Relaxed structures from a DFT study of these cases:
- an O vacancy near the interface of amorphous Al2O3 on amorphous InGaZn4O7
- an O vacancy with added 2 F near the interface of amorphous Al2O3 on amorphous InGaZn4O7

They can include metastable forms and reference structures, such as a clean host or a free molecule. Learned potentials proposed many of the starting structures, and made any amorphous part.

A periodic cell (Al52F2Ga11In11O154Zn44), relaxed in r2SCAN:
274
Lattice="11 0 0 0 11 0 0 0 25.5228" pbc="T T T"
Al 3.615 1.348 0.026
Zn 3.564 4.403 0.036
Zn 0.54 1.319 0.173
O 5.523 3.912 0.165
O 8.546 7.732 0.159
Al 10.675 4.575 0.363
Zn 2.229 6.97 0.399
Zn 10.502 7.896 0.446
Zn 5.076 8.621 0.378
Ga 6.65 0.491 0.484
O 6.997 9.72 0.577
In 7.544 5.799 0.659
O 3.2 8.836 0.789
Zn 8.607 2.305 1.415
O 2.986 5.585 1.442
O 5.997 7.179 1.43
O 3.937 1.869 1.683
O 10.412 1.555 1.806
O 6.862 1.359 2.092
O 7.734 3.97 2.067
O 0.87 7.579 2.091
In 7.736 8.431 2.107
In 5.665 3.177 2.243
O 10.835 4.461 2.156
Zn 4.462 6.475 2.388
Zn 1.354 5.68 2.591
O 8.685 6.587 2.56
Zn 2.362 8.885 2.628
Zn 10.714 10.876 2.733
O 9.529 9.361 2.888
Ga 3.03 0.935 3.024
O 1.65 10.663 2.989
Zn 0.334 2.744 3.15
O 4.85 4.843 3.366
Zn 10.451 7.67 3.519
In 8.951 4.795 3.621
O 3.783 7.867 3.6
O 6.938 9.557 3.646
Zn 6.268 0.524 3.75
O 4.371 10.914 3.742
O 2.154 2.415 3.782
O 5.39 2.421 4.309
O 1.967 5.411 4.447
Zn 5.257 8.873 4.429
Ga 8.653 10.033 4.548
O 10.27 0.157 4.74
O 10.194 3.31 4.703
In 3.422 3.792 4.719
O 0.907 8.326 4.822
Zn 5.747 5.703 4.853
O 9.951 6.231 5.012
Zn 2.587 7.26 5.043
Zn 0.981 10.282 5.168
O 7.673 0.498 5.275
O 7.556 4.933 5.256
Zn 4.299 0.496 5.628
O 6.353 7.328 5.584
O 8.938 8.589 5.646
In 0.383 4.778 5.739
Zn 9.471 1.619 5.852
Ga 8.134 6.836 5.899
In 6.487 3.077 5.983
O 2.434 0.234 6.058
O 5.03 9.738 6.135
O 4.8 4.476 6.158
O 1.887 3.551 6.607
In 10.719 7.903 6.586
O 3.303 7.645 6.776
Zn 6.673 10.728 6.796
O 5.459 1.42 6.986
Zn 1.569 1.609 6.996
O 8.19 2.573 7.106
Zn 2.809 9.532 7.226
Zn 5.433 8.198 7.304
O 0.752 9.502 7.346
O 0.59 6.118 7.397
O 10.708 1.511 7.52
O 8.873 6.92 7.669
Zn 4.704 5.113 7.958
Zn 2.354 6.756 8.163
O 6.84 9.457 8.168
Zn 4.325 0.956 8.532
Ga 2.033 3.777 8.49
Zn 0.069 10.841 8.538
Zn 7.084 2.162 8.63
Zn 9.78 2.877 8.569
O 5.638 6.702 8.557
O 3.763 10.161 8.745
O 2.643 2.048 8.778
O 5.961 3.882 8.864
Zn 10.2 5.724 8.863
O 3.102 5.122 9.062
In 8.331 8.482 9.112
Zn 7.186 5.519 9.155
O 0.42 3.949 9.367
O 8.781 4.455 9.364
O 9.555 10.109 9.602
O 2.371 7.648 9.816
O 5.774 1.398 9.869
O 8.638 2.006 10.058
O 10.406 7.129 10.194
O 1.181 10.972 10.158
O 7.51 7.083 10.429
Zn 5.508 7.405 10.382
Ga 5.372 3.116 10.507
In 2.846 9.567 10.536
Ga 8.619 0.313 10.751
In 2.223 1.663 10.895
Ga 1.053 7.222 10.991
Zn 5.559 10.705 10.98
O 3.701 3.279 11.213
Ga 8.484 3.621 11.174
Zn 3.395 5.202 11.247
Zn 0.403 4.385 11.315
O 4.726 8.872 11.309
Zn 10.86 9.882 11.254
O 7.329 10.208 11.329
O 3.766 0.334 11.464
O 6.701 3.947 11.488
Zn 8.964 6.961 11.703
O 9.639 4.956 11.883
O 4.927 6.166 11.919
O 1.643 5.771 12.04
O 1.215 8.749 11.976
O 9.838 0.234 12.134
O 0.795 2.663 12.127
O 9.448 8.583 12.663
O 8.643 2.533 12.828
Zn 6.44 5.369 12.812
Ga 10.339 1.759 12.931
F 1.945 0.178 12.975
Zn 4.699 7.85 13.018
Zn 7.865 9.61 13.107
F 5.488 0.985 13.187
Al 3.713 0.393 13.277
O 7.946 6.331 13.612
Zn 0.068 8.617 13.659
Zn 9.723 5.567 13.769
O 2.963 7.559 13.88
Al 2.014 6.088 14.028
Zn 1.722 2.721 14.089
O 6.277 8.377 14.095
O 3.381 1.832 14.178
Zn 4.938 2.835 14.175
O 2.672 4.465 14.205
O 0.25 6.67 14.322
O 6.466 4.048 14.402
O 4.109 9.99 14.355
O 0.127 1.516 14.527
Ga 8.124 3.123 14.523
O 7.289 10.576 14.677
O 9.785 3.937 14.753
O 1.16 9.617 14.897
Al 7.516 7.406 14.993
Al 2.802 8.928 14.976
Al 5.739 9.847 15.214
Al 0.373 0.097 15.523
O 7.922 1.921 15.905
O 8.988 7.921 15.861
Al 8.137 0.206 16.029
O 4.395 5.701 15.965
O 1.924 6.084 16.041
O 9.756 10.513 16.013
Al 3.033 4.441 16.051
Al 5.953 4.815 16.089
O 1.452 3.338 16.207
O 4.698 3.269 16.153
Al 10.725 3.861 16.228
Al 0.298 6.746 16.164
O 6.835 6.41 16.254
O 5.348 0.223 16.543
O 3.173 8.439 16.614
O 6.244 8.909 16.682
O 10.225 5.522 16.812
O 1.037 0.59 16.987
O 7.494 4.197 16.984
Al 9.752 9.018 16.971
Al 4.894 1.822 17.149
O 0.345 8.239 17.122
O 9.911 2.9 17.368
Al 3.48 6.495 17.356
Al 1.644 2.078 17.5
Al 8.012 2.577 17.631
Al 8.598 5.429 17.624
Al 6.394 7.48 17.792
O 7.716 10.977 17.765
O 3.314 1.611 17.939
O 3.095 4.695 17.881
Al 1.942 8.681 17.874
Al 6.045 10.242 17.957
O 6.211 2.391 18.252
O 5.006 6.548 18.412
O 7.75 6.624 18.617
O 2.423 7.193 18.632
O 9.495 9.441 18.689
O 1.127 2.951 18.941
O 2.222 10.079 18.862
O 5.955 8.834 19.085
O 8.797 1.888 19.16
Al 10.22 3.078 19.173
O 9.139 4.566 19.173
Al 8.921 0.123 19.263
O 5.076 0.168 19.306
Al 3.313 0.411 19.255
Al 2.524 4.195 19.453
Al 5.742 3.115 19.771
O 3.942 3.11 20.117
O 6.441 4.71 20.096
O 1.143 5.289 20.071
Al 5.18 5.951 20.064
Al 10.017 8.504 20.075
Al 8.157 5.642 20.202
O 0.745 8.421 20.159
O 10.686 0.255 20.286
Al 2.029 6.959 20.34
Al 1.191 10.159 20.442
O 9.351 6.993 20.487
O 3.566 5.584 20.634
Al 5.026 8.655 20.577
O 7.742 10.79 20.583
Al 6.09 0.346 20.839
O 2.45 0.451 20.817
O 10.559 3.026 20.982
O 3.301 8.339 20.991
O 5.891 2.06 21.18
O 5.846 7.169 21.188
Al 0.597 4.367 21.44
Al 10.746 1.417 21.697
O 9.534 9.191 21.662
O 5.279 10.005 21.659
Al 4.221 2.634 21.867
O 2.205 3.748 22.066
O 8.365 5.567 22.062
O 1.827 6.632 22.148
Al 9.035 7.31 22.207
Al 8.394 10.47 22.249
O 0.955 10.073 22.385
O 9.226 1.12 22.532
Al 3.288 5.337 22.514
Al 2.348 0.321 22.612
O 3.951 1.153 22.809
O 4.712 4.088 22.819
Al 2.969 8.068 22.762
O 6.837 0.304 23.035
O 1.058 1.614 22.973
O 10.794 4.811 22.977
O 7.623 7.965 22.99
Al 5.97 7.225 23.078
O 4.208 6.827 23.165
O 10.436 7.494 23.3
O 7.553 3.382 23.393
Al 8.964 4.579 23.353
Al 10.617 9.311 23.393
Al 5.067 10.565 23.393
Al 7.891 1.661 23.548
O 3.259 9.836 23.499
Al 0.821 6.355 23.676
Al 1.64 3.27 23.792
O 8.969 9.941 23.917
Al 6.042 4.226 23.989
O 2.276 5.096 24.098
O 5.745 8.859 24.098
O 6.535 5.888 24.203
O 1.934 7.859 24.24
Al 7.693 8.885 24.557
O 3.027 2.748 24.76
Al 2.119 9.563 25.02
O 5.042 0.402 25.092
O 0.398 3.164 25.126
O 9.068 4.717 25.139
O 0.295 9.535 25.111
O 8.022 1.48 25.273
O 0.333 6.139 25.442
O 2.171 0.321 25.483

A periodic cell (Al52F2Ga11In11O154Zn44, charge +1, net moment 1 μB), relaxed in r2SCAN:
274
Lattice="11 0 0 0 11 0 0 0 25.5228" pbc="T T T"
O 2.186 0.311 0.036
Zn 3.58 4.391 0.049
Al 3.625 1.345 0.061
Zn 0.548 1.311 0.178
O 5.532 3.898 0.176
O 8.56 7.747 0.179
Al 10.681 4.576 0.361
Zn 2.271 6.941 0.351
Zn 10.523 7.901 0.419
Zn 5.095 8.638 0.386
Ga 6.658 0.502 0.503
O 7.008 9.729 0.591
In 7.555 5.816 0.655
O 3.214 8.823 0.794
Zn 8.628 2.312 1.415
O 2.998 5.591 1.45
O 6.023 7.2 1.451
O 3.966 1.869 1.719
O 10.428 1.551 1.83
O 6.891 1.363 2.116
O 7.764 3.993 2.063
O 0.875 7.598 2.088
In 7.759 8.456 2.122
O 10.848 4.471 2.157
In 5.711 3.19 2.266
Zn 4.471 6.502 2.379
Zn 1.357 5.703 2.576
O 8.722 6.619 2.597
Zn 2.367 8.874 2.616
Zn 10.72 10.887 2.773
Ga 3.051 0.937 3.042
O 9.549 9.359 2.971
O 1.676 10.658 3.051
Zn 0.335 2.765 3.159
O 4.871 4.863 3.337
Zn 10.474 7.649 3.501
In 8.951 4.813 3.634
O 3.807 7.892 3.623
O 6.971 9.592 3.673
Zn 6.333 0.604 3.829
O 2.158 2.409 3.812
O 4.414 10.959 3.806
O 5.512 2.478 4.364
O 1.952 5.457 4.45
Zn 5.278 8.93 4.417
Ga 8.676 10.004 4.617
O 10.196 3.345 4.712
In 3.416 3.837 4.654
O 10.301 0.157 4.789
Zn 5.727 5.755 4.841
O 0.937 8.348 4.834
O 9.952 6.294 5.063
Zn 2.622 7.29 5.071
Zn 1.055 10.304 5.141
O 7.555 5.01 5.259
O 7.706 0.446 5.371
O 6.343 7.379 5.601
Zn 4.315 0.533 5.663
In 0.38 4.806 5.746
O 8.91 8.638 5.838
Zn 9.456 1.575 5.894
Ga 8.125 6.841 5.919
O 2.464 0.221 6.137
In 6.466 3.226 6.133
O 4.662 4.616 6.091
O 5.086 9.759 6.171
O 1.848 3.567 6.638
In 10.761 7.93 6.574
O 3.322 7.729 6.83
Zn 6.656 10.797 6.899
O 5.418 1.451 6.996
Zn 1.549 1.634 6.97
O 8.234 2.495 7.12
Zn 5.366 8.2 7.279
O 0.595 6.154 7.419
O 0.8 9.472 7.434
Zn 2.811 9.6 7.372
O 10.725 1.481 7.545
O 8.723 6.84 7.738
Zn 4.712 5.094 7.959
O 6.307 4.046 8.185
Zn 2.373 6.76 8.185
O 6.673 9.546 8.391
Zn 4.281 1.153 8.543
Ga 2.026 3.791 8.504
O 5.607 6.737 8.509
Zn 9.796 2.861 8.563
Zn 0.058 10.828 8.567
Zn 7.101 2.361 8.747
O 2.582 2.056 8.82
Zn 7.337 5.59 8.88
Zn 10.265 5.715 8.916
O 3.88 10.259 8.867
O 3.145 5.104 9.084
In 8.307 8.481 9.11
O 0.442 3.972 9.403
O 8.844 4.441 9.365
O 9.511 10.105 9.585
O 5.791 1.413 9.833
O 2.372 7.673 9.821
O 8.637 2.009 10.057
O 10.433 7.131 10.223
Zn 5.631 10.264 10.158
O 1.181 10.928 10.181
O 7.511 7.035 10.38
Zn 5.498 7.229 10.384
In 2.838 9.569 10.619
Ga 8.564 0.317 10.745
In 2.195 1.63 10.934
Ga 1.087 7.193 11.018
Ga 8.47 3.651 11.142
Ga 5.414 2.538 11.235
Zn 3.455 5.086 11.218
O 4.738 8.78 11.22
O 3.696 3.174 11.328
O 6.646 3.951 11.281
Zn 10.806 9.846 11.281
O 7.218 10.253 11.268
Zn 0.406 4.368 11.354
O 3.805 0.332 11.559
Zn 8.952 6.961 11.693
O 9.636 4.958 11.875
O 4.919 6.117 11.939
O 1.699 5.723 12.04
O 1.196 8.726 12.001
O 9.804 0.257 12.099
O 0.777 2.651 12.171
O 9.393 8.629 12.622
Zn 6.471 5.308 12.748
O 8.587 2.56 12.797
F 1.767 0.125 12.919
F 5.759 1.818 12.902
Ga 10.276 1.773 12.939
Zn 4.706 7.831 12.989
Zn 7.738 9.607 13.037
Al 3.468 0.264 13.293
O 7.942 6.337 13.555
Zn 0.001 8.585 13.667
Zn 9.7 5.53 13.767
O 2.978 7.512 13.866
Al 2.042 6.026 14.007
Zn 1.703 2.646 14.137
Zn 4.641 3.098 14.144
O 6.265 8.371 14.083
O 3.366 1.7 14.204
O 2.789 4.388 14.197
O 0.244 6.64 14.267
O 4.071 9.946 14.332
O 6.417 4.122 14.396
O 0.08 1.481 14.526
Ga 8.027 3.119 14.497
O 7.189 10.632 14.611
O 9.73 3.895 14.736
O 1.149 9.588 14.887
Al 7.514 7.385 14.961
Al 2.775 8.852 14.985
Al 5.705 9.829 15.221
Al 0.324 0.059 15.519
O 9.008 7.887 15.803
O 7.883 1.916 15.88
Al 8.085 0.196 15.982
O 4.378 5.71 15.991
O 1.884 6.016 15.966
O 9.698 10.472 15.965
O 4.646 3.276 16.144
Al 3.012 4.443 16.094
Al 5.945 4.834 16.086
Al 0.269 6.716 16.118
O 1.429 3.312 16.179
Al 10.682 3.824 16.204
O 6.827 6.42 16.241
O 5.303 0.192 16.537
O 3.151 8.387 16.621
O 6.266 8.912 16.674
O 10.205 5.492 16.78
Al 9.728 8.988 16.949
O 0.978 0.568 16.982
O 7.471 4.19 16.986
Al 4.861 1.811 17.111
O 0.327 8.204 17.096
O 9.883 2.874 17.362
Al 3.504 6.499 17.391
Al 1.607 2.05 17.492
Al 7.981 2.55 17.615
Al 8.597 5.402 17.626
O 7.699 10.997 17.738
Al 6.404 7.479 17.793
O 3.284 1.596 17.916
O 3.067 4.707 17.893
Al 1.907 8.654 17.886
Al 6.037 10.245 17.957
O 6.173 2.381 18.222
O 5.018 6.547 18.427
O 7.762 6.619 18.602
O 2.412 7.173 18.637
O 9.474 9.432 18.664
O 2.213 10.07 18.841
O 1.106 2.945 18.923
O 5.954 8.832 19.077
Al 8.907 0.123 19.249
Al 3.305 0.401 19.239
O 8.764 1.89 19.163
Al 10.199 3.066 19.172
O 9.145 4.565 19.174
O 5.066 0.161 19.303
Al 2.505 4.179 19.457
Al 5.73 3.11 19.75
O 3.929 3.108 20.11
O 6.441 4.702 20.088
O 1.141 5.277 20.084
Al 5.183 5.946 20.081
O 0.735 8.418 20.128
Al 10.002 8.505 20.062
Al 8.158 5.637 20.202
O 10.675 0.25 20.27
Al 2.027 6.946 20.348
Al 1.183 10.155 20.426
O 9.343 6.994 20.486
O 3.567 5.585 20.646
Al 5.026 8.655 20.577
O 7.733 10.783 20.573
Al 6.083 0.346 20.835
O 2.442 0.448 20.799
O 10.559 3.014 20.981
O 3.297 8.34 20.988
O 5.887 2.062 21.164
O 5.849 7.171 21.194
Al 0.592 4.353 21.449
Al 10.748 1.405 21.695
O 9.528 9.189 21.655
O 5.278 10.004 21.663
Al 4.226 2.636 21.862
O 2.204 3.744 22.08
O 8.363 5.565 22.062
O 1.825 6.635 22.154
Al 9.033 7.31 22.207
Al 8.389 10.472 22.242
O 0.956 10.067 22.363
O 9.227 1.116 22.529
Al 3.291 5.338 22.524
Al 2.353 0.317 22.592
O 3.953 1.153 22.8
O 4.714 4.086 22.826
Al 2.966 8.075 22.76
O 6.836 0.311 23.034
O 1.063 1.6 22.979
O 10.793 4.812 22.981
O 7.627 7.955 23.007
Al 5.97 7.229 23.087
O 4.206 6.836 23.172
O 10.434 7.498 23.304
O 7.557 3.38 23.402
Al 8.963 4.578 23.353
Al 10.618 9.318 23.381
Al 5.071 10.578 23.396
O 3.255 9.849 23.507
Al 7.898 1.658 23.554
Al 0.814 6.354 23.671
Al 1.648 3.258 23.802
O 8.97 9.945 23.912
Al 6.046 4.221 23.998
O 2.285 5.096 24.112
O 5.752 8.87 24.105
O 6.527 5.889 24.218
O 1.931 7.869 24.239
Al 7.699 8.892 24.562
O 3.024 2.736 24.786
Al 2.127 9.569 25.031
O 5.051 0.41 25.105
O 0.395 3.156 25.129
O 9.074 4.73 25.139
O 0.301 9.555 25.1
O 8.032 1.481 25.282
O 0.345 6.14 25.444

A periodic cell (Al52F2Ga11In11O154Zn44), relaxed in r2SCAN:
274
Lattice="11 0 0 0 11 0 0 0 25.5228" pbc="T T T"
Al 3.617 1.348 0.046
Zn 3.557 4.401 0.056
Zn 0.546 1.323 0.206
O 5.516 3.908 0.179
O 8.552 7.741 0.173
Al 10.683 4.576 0.372
Zn 2.238 6.973 0.404
Zn 5.077 8.626 0.384
Ga 6.654 0.499 0.493
Zn 10.507 7.904 0.459
O 7.002 9.728 0.582
In 7.551 5.809 0.674
O 3.2 8.838 0.801
Zn 8.605 2.319 1.427
O 5.988 7.187 1.442
O 2.981 5.593 1.46
O 3.932 1.877 1.701
O 10.408 1.568 1.828
O 6.861 1.368 2.101
O 7.726 3.981 2.082
O 0.849 7.603 2.106
In 7.726 8.442 2.119
O 10.834 4.475 2.164
In 5.659 3.19 2.26
Zn 4.452 6.495 2.411
Zn 1.337 5.708 2.6
O 8.669 6.596 2.566
Zn 2.348 8.899 2.636
Zn 10.707 10.892 2.767
O 9.51 9.378 2.909
Ga 3.017 0.949 3.04
O 1.643 10.675 3.009
Zn 0.317 2.77 3.174
O 4.84 4.861 3.389
In 8.922 4.819 3.648
Zn 10.439 7.695 3.551
O 3.761 7.883 3.627
O 6.911 9.568 3.654
Zn 6.265 0.543 3.762
O 2.144 2.433 3.798
O 4.364 10.921 3.75
O 5.396 2.425 4.312
Zn 5.222 8.918 4.44
O 1.94 5.462 4.461
Ga 8.629 10.05 4.562
O 10.17 3.347 4.718
In 3.383 3.839 4.73
O 10.25 0.177 4.758
Zn 5.734 5.728 4.879
O 0.868 8.344 4.858
O 9.903 6.269 5.039
Zn 2.558 7.311 5.084
Zn 0.969 10.295 5.222
O 7.632 0.472 5.329
O 7.535 4.962 5.287
Zn 4.293 0.534 5.618
O 6.338 7.354 5.623
O 8.904 8.634 5.679
In 0.346 4.84 5.756
Zn 9.419 1.634 5.859
In 6.46 3.102 5.995
Ga 8.124 6.869 5.951
O 2.439 0.272 6.073
O 4.774 4.491 6.165
O 4.977 9.74 6.179
O 1.856 3.607 6.59
In 10.682 7.979 6.653
O 3.285 7.704 6.821
Zn 6.603 10.72 6.845
Zn 1.51 1.666 6.923
O 5.421 1.436 6.985
O 8.131 2.564 7.117
Zn 5.364 8.121 7.294
O 0.808 9.551 7.342
Zn 2.888 9.622 7.297
O 0.545 6.165 7.427
O 10.668 1.554 7.484
O 8.879 7.056 7.71
Zn 4.691 5.053 7.996
Zn 2.298 6.819 8.187
O 6.633 9.529 8.35
Zn 4.247 1.147 8.523
Zn 9.729 2.909 8.533
Ga 1.997 3.814 8.482
Zn 0.05 10.889 8.5
Zn 6.99 2.162 8.649
O 5.617 6.658 8.578
O 2.537 2.054 8.707
O 5.834 3.765 8.915
Zn 10.135 5.802 8.89
O 3.807 10.286 8.887
O 3.05 5.182 9.022
In 8.216 8.52 9.216
O 8.79 4.477 9.306
O 0.409 3.929 9.388
Zn 7.059 5.372 9.39
O 9.524 10.133 9.488
O 5.698 1.305 9.905
O 2.332 7.68 9.862
O 8.558 2.03 10.028
O 1.083 10.984 10.14
Zn 5.644 10.273 10.152
O 10.393 7.154 10.265
Zn 5.437 7.315 10.4
O 7.465 7.055 10.481
In 2.756 9.6 10.614
Ga 8.566 0.318 10.667
Ga 5.376 3.001 10.724
In 2.121 1.701 10.83
O 3.562 3.296 11.026
Ga 8.512 3.644 11.148
Zn 3.388 5.216 11.141
Ga 1.036 7.234 11.061
O 7.37 10.022 11.064
O 6.779 4.246 11.243
O 4.69 8.867 11.237
Zn 10.725 9.838 11.218
Zn 0.44 4.373 11.307
Zn 8.937 6.99 11.749
O 3.167 0.244 11.853
O 9.68 4.941 11.855
O 4.88 6.148 11.959
O 1.149 8.798 12.008
O 9.772 0.298 12.051
O 1.666 5.757 12.062
O 0.779 2.662 12.184
F 5.534 2.459 12.549
O 9.389 8.672 12.64
O 8.57 2.57 12.811
Zn 6.469 5.393 12.806
F 5.695 0.054 12.902
Ga 10.265 1.79 12.93
Zn 4.697 7.886 12.998
Zn 7.679 9.652 12.976
Al 4.068 0.297 13.324
O 8.021 6.338 13.594
Zn 9.758 5.479 13.741
Zn 10.988 8.618 13.67
O 2.972 7.511 13.867
Al 2.043 6.024 13.992
Zn 1.796 2.559 14.091
Zn 4.589 3.214 14.077
O 6.301 8.328 14.087
O 3.461 1.631 14.228
O 2.827 4.378 14.176
O 0.243 6.662 14.251
O 0.21 1.362 14.409
O 6.479 4.18 14.43
Ga 8.047 3.147 14.517
O 4.121 9.892 14.456
O 9.808 3.837 14.721
O 7.362 10.484 14.717
O 1.206 9.624 14.819
Al 7.581 7.396 14.978
Al 2.804 8.85 14.994
Al 5.788 9.788 15.225
Al 0.399 0.044 15.526
O 9.073 7.882 15.844
O 7.921 1.91 15.885
O 1.862 5.974 15.934
Al 8.172 0.197 16.032
O 4.403 5.729 15.997
O 9.79 10.493 16.041
O 4.672 3.293 16.121
Al 3.033 4.451 16.085
Al 5.973 4.845 16.089
Al 0.258 6.729 16.09
O 1.469 3.293 16.156
Al 10.733 3.838 16.21
O 6.901 6.419 16.275
O 5.382 0.203 16.534
O 3.149 8.338 16.632
O 6.269 8.887 16.708
O 10.21 5.494 16.768
O 1.055 0.571 16.979
O 7.493 4.183 16.995
Al 9.779 8.995 16.981
Al 4.899 1.817 17.073
O 0.372 8.206 17.092
O 9.926 2.87 17.353
Al 3.536 6.507 17.402
Al 1.663 2.06 17.481
Al 8.01 2.557 17.619
Al 8.595 5.426 17.608
Al 6.431 7.479 17.823
O 7.742 10.978 17.769
O 3.336 1.601 17.913
O 3.085 4.713 17.888
Al 1.935 8.636 17.904
Al 6.067 10.243 17.962
O 6.198 2.377 18.217
O 5.044 6.542 18.445
O 7.783 6.621 18.638
O 2.441 7.16 18.659
O 9.508 9.419 18.692
O 2.242 10.062 18.847
O 1.141 2.947 18.914
O 5.984 8.834 19.103
Al 3.331 0.402 19.235
O 8.799 1.888 19.159
Al 10.23 3.069 19.158
O 9.166 4.563 19.157
Al 8.936 0.118 19.264
O 5.088 0.152 19.31
Al 2.524 4.184 19.456
Al 5.745 3.1 19.743
O 3.946 3.109 20.11
O 6.46 4.689 20.093
O 1.156 5.277 20.085
Al 5.204 5.934 20.096
O 0.762 8.416 20.137
Al 10.03 8.49 20.084
Al 8.188 5.623 20.203
O 10.694 0.249 20.277
Al 2.048 6.941 20.362
Al 1.205 10.155 20.429
O 9.386 6.972 20.505
Al 5.043 8.648 20.589
O 7.754 10.788 20.585
O 3.582 5.58 20.654
Al 6.099 0.339 20.838
O 2.462 0.446 20.799
O 10.579 3.015 20.969
O 3.315 8.333 21.002
O 5.899 2.056 21.163
O 5.86 7.162 21.208
Al 0.602 4.358 21.451
Al 10.757 1.41 21.694
O 9.54 9.184 21.663
O 5.294 10 21.669
Al 4.241 2.633 21.86
O 2.212 3.746 22.078
O 8.368 5.557 22.067
O 1.835 6.63 22.162
Al 9.042 7.301 22.217
Al 8.403 10.47 22.25
O 0.965 10.067 22.371
O 9.237 1.121 22.533
Al 3.297 5.33 22.53
Al 2.36 0.318 22.597
O 3.963 1.151 22.798
O 4.723 4.082 22.824
Al 2.98 8.067 22.774
O 6.846 0.308 23.041
O 1.07 1.607 22.968
O 10.796 4.804 22.984
O 7.634 7.955 23.007
Al 5.979 7.221 23.096
O 4.215 6.823 23.181
O 10.444 7.491 23.307
O 7.557 3.377 23.408
Al 8.964 4.577 23.366
Al 10.627 9.309 23.392
Al 5.076 10.572 23.398
O 3.263 9.843 23.507
Al 7.905 1.657 23.559
Al 0.827 6.353 23.687
Al 1.648 3.259 23.799
O 8.977 9.942 23.916
Al 6.045 4.219 24.007
O 2.281 5.093 24.111
O 5.752 8.861 24.106
O 6.543 5.882 24.22
O 1.942 7.861 24.249
Al 7.702 8.889 24.565
O 3.035 2.743 24.767
Al 2.123 9.569 25.029
O 5.046 0.41 25.099
O 0.405 3.161 25.134
O 0.301 9.539 25.107
O 9.073 4.719 25.151
O 8.034 1.48 25.284
O 2.174 0.322 25.513
O 0.341 6.142 25.452
